Relaxed structures: amorphous Al42Y33Hf25 oxide

A learned potential made each cell by melting and quenching, and DFT then relaxed it at 0 K.

A cell of the glass, with its volume free (Al16Hf10O62Y12), relaxed in r2SCAN+rVV10:
100
Lattice="10.651 0 0 0 10.651 0 0 0 10.651" pbc="T T T"
O 0.954 3.053 0.053
Al 4.722 9.552 0.058
O 2.396 6.613 0.168
Y 7.771 4.372 0.256
O 0.032 8.056 0.316
O 6.444 2.381 0.439
O 10.437 0.42 0.564
Y 7.869 0.568 0.624
O 5.834 5.194 0.77
Al 2.492 2.625 1.05
Hf 8.741 7.883 1.106
O 5.976 10.15 1.124
O 9.157 2.779 1.171
Hf 1.872 8.298 1.241
Y 0.654 5.31 1.271
O 3.818 8.866 1.417
O 8.949 5.79 1.559
O 6.729 7.561 1.788
O 3.982 1.87 1.912
O 2.384 4.186 1.92
O 8.618 9.781 2.09
O 1.661 1.377 2.19
Al 0.25 0.302 2.27
Hf 5.767 2.524 2.514
O 7.306 3.916 2.648
O 1.495 6.919 2.617
Hf 6.238 5.747 2.683
Hf 5.501 8.949 2.742
O 1.083 9.502 2.764
O 7.348 1.326 2.914
O 9.699 7.71 2.891
Hf 8.985 2.888 3.339
O 4.848 4.281 3.304
O 10.338 4.476 3.279
O 9.81 0.986 3.47
Al 3.092 4.283 3.462
Al 9.374 6.076 3.473
O 4.902 7.073 3.647
Al 8.199 10.548 3.65
Hf 3.111 1.024 3.67
Al 0.565 8.048 3.853
O 7.703 6.123 4.02
O 4.327 10.035 4.022
O 6.899 9.292 4.187
O 5.028 1.822 4.396
O 2.617 2.852 4.373
O 2.811 5.349 4.835
Al 3.493 6.962 4.811
O 2.216 8.164 4.783
O 10.537 6.531 4.874
O 9.13 3.377 5.256
O 10.246 9.005 5.276
O 8.082 0.502 5.418
O 2.269 0.337 5.547
Y 0.593 4.468 5.536
Y 6.661 7.133 5.607
Y 5.849 0.106 5.765
Y 4.459 3.395 5.961
O 6.047 4.925 6.016
Al 2.453 9.282 6.11
Al 9.54 10.384 6.086
O 4.438 7.459 6.189
O 10.462 1.163 6.498
Al 10.433 7.574 6.465
Al 1.507 1.386 6.777
O 8.563 6.879 6.823
O 2.296 2.971 6.9
O 5.696 1.85 7.169
Y 8.687 2.382 7.197
O 0.534 6.048 7.183
O 6.437 9.037 7.173
O 1.311 8.565 7.258
O 3.761 9.638 7.333
O 8.951 9.818 7.623
O 10.339 3.755 7.695
Al 6.336 5.024 7.724
Al 4.932 8.21 7.72
O 6.154 6.748 8.091
Hf 9.48 5.567 8.309
O 1.626 0.7 8.401
O 7.796 4.25 8.405
O 2.822 5.931 8.407
O 4.989 4.274 8.497
O 10.03 7.759 8.464
Hf 7.906 8.181 8.456
Y 1.798 3.952 8.791
Al 2.898 10.236 8.788
Hf 1.371 7.171 8.98
O 9.123 1.551 9.334
Y 10.445 9.952 9.251
Y 5.088 2.256 9.367
O 4.76 8.257 9.514
O 0.273 5.48 9.721
O 4.162 0.263 9.774
O 8.243 6.517 9.791
O 2.006 9.081 9.786
Y 4.394 5.984 9.949
O 8.244 9.268 10.139
O 3.352 3.157 10.199
Al 10.211 2.075 10.618

A cell of the glass, with its volume free (Al15Hf9O60Y13), relaxed in r2SCAN+rVV10:
97
Lattice="10.6995 0 0 0 10.6995 0 0 0 10.6995" pbc="T T T"
O 3.661 6.379 0.059
Al 6.824 3.597 0.241
O 8.85 6.927 0.334
Y 2.207 8.133 0.566
O 1.814 1.921 0.679
O 4.696 10.183 0.94
Hf 8.087 0.779 1.089
O 6.334 2.198 1.171
O 3.426 3.832 1.223
O 9.035 9.549 1.225
O 0.243 4.515 1.296
O 5.854 7.167 1.253
O 1.332 10.026 1.331
O 7.64 4.614 1.436
Al 1.745 3.722 1.837
O 0.654 7.434 1.828
Al 1.542 0.911 2.193
Y 7.762 6.666 2.234
O 8.652 2.308 2.28
Y 4.031 5.675 2.405
Hf 5.338 8.931 2.364
O 6.93 10.51 2.528
O 3.582 8.017 2.605
Y 5.056 1.38 2.767
Hf 10.481 9.119 2.758
O 10.669 0.485 3.038
Al 7.757 3.749 2.998
O 2.083 5.173 2.963
Hf 0.155 5.81 2.966
O 1.263 2.595 3.094
O 2.952 0.611 3.186
O 9.487 7.331 3.4
O 9.36 4.317 3.748
Hf 9.993 2.257 3.809
O 4.117 3.127 3.828
O 6.689 5.152 3.786
O 6.528 7.856 3.833
O 6.676 2.696 4.044
O 4.97 10.062 4.061
O 1.211 8.668 4.182
Hf 2.967 9.592 4.548
Al 5.406 3.956 4.662
O 4.496 5.653 4.666
O 9.513 9.485 4.787
Y 7.325 10.037 4.79
O 0.574 5.96 4.932
Al 6.081 6.501 4.885
O 8.671 1.287 4.993
Y 2.425 2.322 5.043
O 0.226 2.537 5.585
Hf 10.531 7.856 5.622
O 2.135 0.265 5.7
Al 7.259 2.29 5.769
O 3.491 8.16 5.863
Y 2.635 5.957 6.02
O 8.901 6.868 6.127
O 5.651 3.369 6.282
Y 10.551 0.439 6.414
O 6.62 0.791 6.425
Y 9.882 4.794 6.481
O 6.328 6.254 6.578
O 8.182 3.505 6.653
O 2.151 3.873 6.665
O 6.928 8.967 6.72
O 0.814 6.734 7.203
O 0.198 9.117 7.209
Hf 7.69 7.343 7.715
O 8.946 0.91 7.93
Y 6.581 4.415 7.928
Y 4.332 8.303 7.866
O 3.533 6.171 8
Al 1.432 3.116 8.083
Hf 7.18 10.482 8.096
O 1.181 1.395 8.185
O 8.567 5.657 8.4
O 10.444 3.594 8.524
Al 0.952 7.995 8.489
O 5.242 10.11 8.672
Al 9.26 2.251 9.027
O 6.014 7.214 8.994
O 8.257 8.873 8.988
O 2.503 8.775 9.061
O 2.404 3.876 9.395
Al 2.686 5.641 9.413
O 7.918 3.234 9.612
O 1.143 6.441 9.743
Y 0.871 0.215 9.947
O 4.317 1.75 9.874
O 0.099 8.807 9.885
O 7.009 0.43 10.114
O 5.741 4.7 10.119
Y 9.932 5.244 10.147
Al 5.204 0.323 10.171
Al 5.42 6.407 10.384
O 9.712 1.273 10.478
Al 3.184 2.777 10.548
Al 9.175 8.546 10.457

A cell of the glass, with its volume free (Al16Hf9O60Y12), relaxed in r2SCAN+rVV10:
97
Lattice="10.5409 0 0 0 10.5409 0 0 0 10.5409" pbc="T T T"
O 6.11 5.073 0.012
O 6.601 0.701 0.21
O 9.134 4.59 0.175
Y 3.795 1.168 0.344
Y 7.107 3.023 0.335
O 10.36 7.225 0.324
O 8.796 9.483 0.465
O 1.946 5.492 0.565
O 4.567 6.944 0.639
O 2.649 9.522 0.735
O 9.093 1.997 0.817
Hf 4.176 4.68 0.801
Y 0.64 3.45 0.922
Al 6.405 6.689 0.931
Hf 0.432 9.19 1.081
Al 9.473 5.967 1.17
Al 7.326 10.088 1.22
O 5.019 2.914 1.399
O 2.269 2.179 1.603
O 6.604 8.557 1.837
O 0.226 0.423 1.928
O 8 6.5 1.863
O 1.72 7.915 2.291
O 4.619 10.26 2.293
O 0.086 5.418 2.36
Al 1.72 6.148 2.444
Al 3.103 9.183 2.508
O 3.238 5.193 2.636
O 7.524 2.981 2.744
O 5.795 5.543 2.665
Al 8.127 8.026 2.719
O 7.637 0.2 2.797
Hf 9.201 1.515 2.758
O 9.75 8.529 2.808
O 0.069 2.977 2.989
Y 5.609 1.46 3.428
O 4.231 7.956 3.388
Al 5.63 9.055 3.362
Hf 1.716 1.537 3.488
Al 4.379 6.21 3.521
Al 6.672 4.273 3.605
O 2.127 10.058 3.722
O 3.608 2.004 4.05
O 7.139 7.971 4.189
O 1.617 6.292 4.335
O 10.42 0.964 4.409
Y 0.1 4.612 4.54
Y 0.601 8.322 4.481
O 5.721 3.27 4.734
O 5.778 10.172 4.686
O 7.659 4.957 4.869
O 1.695 3.122 5.082
O 9.52 6.655 5.144
O 4.352 5.681 5.16
Al 7.75 6.663 5.174
Hf 3.722 3.646 5.336
Al 9.813 0.67 5.971
O 8.167 1.259 5.997
O 9.803 9.442 6.112
Y 7.252 9.697 6.212
O 9.96 4.017 6.595
Y 2.987 6.718 6.645
Y 7.589 3.337 6.657
O 0.905 7.436 6.696
O 7.474 7.309 6.776
O 3.739 2.318 6.909
O 2.777 4.642 6.991
O 2.555 9.48 6.983
Hf 9.67 6.436 7.208
O 5.711 0.179 7.289
O 0.253 0.881 7.408
Y 1.388 2.994 7.523
O 5.684 4.219 7.473
Hf 3.743 0.377 7.624
Hf 0.687 9.236 7.787
O 8.275 5.205 8.089
O 4.454 7.313 8.21
Al 4.495 3.265 8.31
Y 6.296 6.132 8.376
O 9.585 8 8.432
O 7.791 10.065 8.613
O 0.264 5.426 8.664
O 8.178 2.738 8.795
Al 6.213 0.384 9.009
O 2.633 1.248 8.98
Al 9.423 4.141 8.995
O 5.356 1.982 9.14
O 1.961 7.701 9.129
Y 9.536 1.037 9.446
O 0.209 2.925 9.356
O 4.632 9.961 9.407
Al 8.36 8.612 9.511
O 3.555 3.907 9.642
O 0.413 9.885 9.669
Al 1.052 6.409 9.872
Hf 3.742 8.224 9.885
O 7.086 7.509 9.965

A cell of the glass, with its volume free (Al16Hf10O62Y12), relaxed in r2SCAN+rVV10:
100
Lattice="10.8958 0 0 0 10.8958 0 0 0 10.8958" pbc="T T T"
Y 8.63 6.91 0.2
O 2.52 0.278 0.351
O 2.361 5.178 0.559
O 9.595 8.812 0.61
Y 6.403 0.933 0.65
Y 0.163 4.547 0.666
Y 3.374 2.952 0.792
O 9.371 0.461 0.982
Hf 0.466 1.055 1.011
O 7.381 2.869 0.996
O 4.394 6.652 1.143
Al 2.421 9.604 1.193
Y 5.691 8.545 1.64
O 4.754 1.557 1.932
O 9.105 5.262 1.897
O 10.522 2.747 1.996
O 0.928 10.187 2.03
O 7.075 10.302 2.007
Hf 8.97 9.792 2.23
O 3.702 9.165 2.274
O 1.985 2.215 2.444
Hf 3.087 5.675 2.449
O 7.758 7.753 2.417
Y 8.498 3.078 2.827
O 3.882 3.961 2.759
O 1.159 4.951 2.931
Al 0.807 3.264 3.293
Hf 8.602 6.39 3.546
Hf 3.831 1.754 3.639
O 10.055 10.812 3.65
O 10.344 7.211 3.66
O 2.573 0.252 3.862
O 2.802 6.967 3.938
Al 0.898 10.588 3.904
O 7.819 1.672 4.285
O 7.841 4.602 4.293
Y 3.513 9.229 4.434
O 5.318 0.312 4.676
O 10.778 2.911 4.744
O 1.237 9.054 4.752
O 5.121 2.888 4.867
Hf 0.98 6.995 4.852
O 5.521 8.455 4.877
O 8.138 9.557 5.165
Al 6.4 1.74 5.317
O 2.588 2.706 5.418
Al 6.409 9.89 5.53
Y 9.24 0.581 5.611
O 0.637 0.578 5.75
O 8.318 6.682 5.67
Al 0.978 2.309 5.984
Al 4.029 3.447 6.094
O 1.095 5.472 6.202
Hf 7.796 4.71 6.318
O 3.189 10.347 6.317
O 2.882 7.622 6.549
O 6.846 0.454 6.603
O 3.965 5.102 6.576
Y 5.111 7.177 6.579
O 10.798 7.75 6.574
O 7.03 2.9 6.651
Hf 8.778 8.383 6.773
Y 1.222 9.636 6.914
Al 2.522 5.957 7.065
O 6.636 8.755 7.24
Al 3.803 0.6 7.379
O 9.425 4.522 7.437
O 9.845 10.011 7.402
O 4.384 2.327 7.473
O 6.48 5.642 7.504
O 9.091 1.631 7.732
O 0.671 2.663 7.781
Al 7.387 1.415 7.999
Y 10.686 6.216 8.213
Al 9.867 3.05 8.284
O 4.707 10.525 8.5
O 2.495 0.656 8.593
O 2.027 6.084 8.732
O 8.975 7.804 8.721
Al 5.08 2.945 8.998
O 4.897 7.218 9.039
Al 1.246 1.694 9.177
O 6.821 2.628 9.231
Al 5.941 5.72 9.195
Hf 6.099 9.224 9.202
O 7.368 10.879 9.328
O 4.671 4.528 9.594
Y 9.42 10.069 9.713
O 0.158 0.545 9.897
Al 3.765 0.153 9.994
O 9.541 3.401 9.973
O 4.507 1.789 10.168
O 7.315 5.278 10.17
O 10.495 6.105 10.315
Hf 3.218 6.683 10.309
Al 7.835 3.617 10.392
O 1.381 2.683 10.635
O 6.856 8.154 10.657
O 2.368 8.355 10.805
O 5.023 10.029 10.857

A cell of the glass, with its volume free (Al17Hf9O63Y13), relaxed in r2SCAN+rVV10:
102
Lattice="10.7667 0 0 0 10.7667 0 0 0 10.7667" pbc="T T T"
Al 10.277 5.767 0.085
O 0.418 8.838 0.126
O 3.076 9.276 0.126
O 7.403 9.926 0.131
O 6.733 1.866 0.2
O 3.203 1.138 0.26
O 10.511 4.052 0.291
Al 7.58 3.395 0.593
Hf 9.09 8.843 0.676
Hf 1.638 10.569 0.734
O 4.112 3.464 0.874
O 9.083 6.791 0.93
O 0.98 1.818 0.993
O 0.869 6.393 1.059
O 3.392 6.633 1.123
Al 2.746 2.47 1.434
O 6.697 4.64 1.434
O 9.561 10.711 1.414
Hf 7.593 0.603 1.594
O 8.598 2.632 1.876
Al 2.179 5.619 1.932
O 5.839 7.488 1.877
Hf 10.637 3.174 2.098
Al 5.18 4.058 2.11
O 5.677 10.497 2.11
O 1.847 3.943 2.183
O 7.879 8.787 2.427
Y 7.697 6.397 2.504
Al 4.301 6.933 2.6
O 1.387 9.915 2.639
O 3.166 1.718 2.984
O 5.728 2.63 3.002
Al 6.089 8.957 2.971
O 4.353 5.241 3.141
O 10.08 4.562 3.463
O 2.107 6.495 3.518
O 7.906 0.777 3.577
O 4.328 8.371 3.576
Y 10.23 10.698 3.634
Hf 5 0.867 3.7
O 0.385 2 3.734
Y 7.534 3.025 4.196
O 6.977 5.178 4.163
Hf 0.2 6.293 4.184
Al 2.074 1.29 4.373
O 9.035 6.874 4.362
O 6.198 9.763 4.553
Y 2.498 9.067 4.692
O 3.549 0.27 4.864
O 8.974 9.6 5.034
O 1.08 10.734 5.136
Y 3.336 4.713 5.174
Al 7.634 0.042 5.296
O 6.232 1.432 5.357
O 2.279 2.748 5.527
O 0.602 7.876 5.484
O 0.817 5.171 5.645
Y 10.631 3.213 5.678
O 9.051 1.341 5.833
Hf 7.802 6.023 5.782
O 8.5 4.037 5.937
O 4.988 3.73 6.036
Al 9.886 8.647 6.121
Al 5.742 8.956 6.094
O 6.208 7.241 6.151
O 4.044 8.954 6.558
Al 5.394 2.194 6.733
O 6.978 10.021 6.88
O 9.144 7.301 6.991
Al 10.058 0.726 7.149
Al 2.429 2.136 7.194
O 3.055 5.576 7.175
O 0.751 1.659 7.251
O 10.321 9.808 7.384
O 3.97 1.367 7.516
Y 0.701 6.212 7.65
O 7.517 5.508 7.815
O 10.292 3.919 7.87
Hf 8.263 3.563 8.047
O 6.581 2.221 8.051
Y 5.364 6.305 8.127
Y 3.347 9.787 8.417
O 9.192 1.443 8.582
O 1.42 8.243 8.56
O 2.356 3.078 8.696
Al 3.064 4.682 8.726
Al 8.442 7.173 8.688
Y 7.348 0.078 8.842
O 4.734 4.419 9.09
Al 0.099 9.362 9.062
O 9.933 6.353 9.26
O 6.808 7.571 9.313
O 4.01 7.662 9.269
O 5.211 10.488 9.338
O 9.12 8.868 9.367
O 0.981 0.123 9.49
Y 0.317 2.434 9.49
O 1.857 5.666 9.511
Y 4.737 2.181 9.84
O 8.235 3.977 9.916
Hf 2.135 7.494 10.438
Y 5.4 8.717 10.671

A cell of the glass, with its volume free (Al15Hf10O62Y13), relaxed in r2SCAN+rVV10:
100
Lattice="10.6218 0 0 0 10.6218 0 0 0 10.6218" pbc="T T T"
Y 9.945 6.643 0.054
O 0.588 8.515 0.249
O 4.388 1.454 0.251
O 7.354 1.751 0.313
Y 4.069 5.033 0.422
O 6.377 6.476 0.375
O 0.438 3.207 0.543
O 9.731 0.29 0.725
O 1.447 5.899 0.715
Hf 2.557 7.766 0.894
Hf 6.796 8.427 0.867
O 5.917 3.8 0.994
Al 4.341 10.387 1.009
Al 10.468 1.83 1.417
O 9.455 5.225 1.62
O 1.365 0.906 1.709
Al 4.9 2.388 1.701
O 4.744 8.708 1.657
Al 0.553 4.589 1.825
Al 7.651 1.219 1.969
O 7.389 10.088 1.964
O 3.59 3.583 2.076
Y 7.301 5.211 2.113
O 3.647 6.442 2.239
Y 0.183 9.589 2.252
O 4.144 0.74 2.565
O 9.161 1.925 2.658
O 6.861 7.455 2.666
O 6.289 2.035 2.77
O 1.999 8.398 2.782
O 9.385 8.094 2.881
O 0.918 3.349 3.121
Hf 4.971 7.548 3.395
O 0.708 5.971 3.452
Y 2.322 1.599 3.579
Al 3.953 4.369 3.652
O 5.49 5.293 3.782
Al 2.027 7.126 4.092
Y 7.641 9.204 4.087
O 5.446 9.495 4.089
O 8.205 5.467 4.227
O 10.349 10.563 4.22
Hf 9.721 6.767 4.335
Hf 5.382 1.01 4.374
Al 9.302 1.407 4.388
O 4.074 2.774 4.412
O 7.622 0.82 4.526
O 2.781 5.337 4.629
O 3.602 7.541 5.104
Y 0.898 4.072 5.181
O 6.238 7.49 5.255
O 0.821 7.88 5.335
O 1.553 2.046 5.546
O 3.808 10.612 5.467
Hf 6.664 5.473 5.594
O 9.039 8.363 5.553
O 9.596 2.571 5.725
Al 10.511 9.509 5.81
O 5.575 1.755 6.166
O 10.337 5.734 6.157
Hf 4.972 8.932 6.176
Al 3.303 5.906 6.287
O 6.681 9.931 6.418
O 9.472 0.187 6.649
O 7.204 3.807 6.58
O 1.293 10.275 6.575
Y 7.543 1.418 6.824
O 4.943 5.476 6.759
O 2.627 4.276 6.91
Al 2.9 0.125 6.952
Hf 0.4 1.466 7.072
O 7.733 6.338 7.228
Al 0.453 7.098 7.172
Y 4.496 3.072 7.461
O 2.137 6.61 7.472
Y 7.955 8.575 7.527
Y 9.002 4.521 7.637
O 3.702 9.434 7.771
O 0.307 3.366 7.928
O 10.258 8.514 7.921
O 2.856 1.543 7.972
O 5.722 8.106 8.17
Hf 1.584 4.771 8.546
O 6.327 1.934 8.699
O 10.537 5.976 8.706
Y 6.207 6.031 8.809
O 8.143 10.492 8.883
O 0.501 0.729 9.044
O 5.222 4.204 9.238
Al 4.337 8.757 9.264
O 7.871 4.448 9.501
Hf 9.984 9.863 9.638
Al 6.782 0.587 9.733
O 2.741 3.812 9.768
Al 6.627 3.258 9.996
O 3.827 7.127 9.977
Y 2.22 1.707 10.169
O 8.436 8.248 10.241
O 5.714 9.842 10.253
O 3.127 9.61 10.536
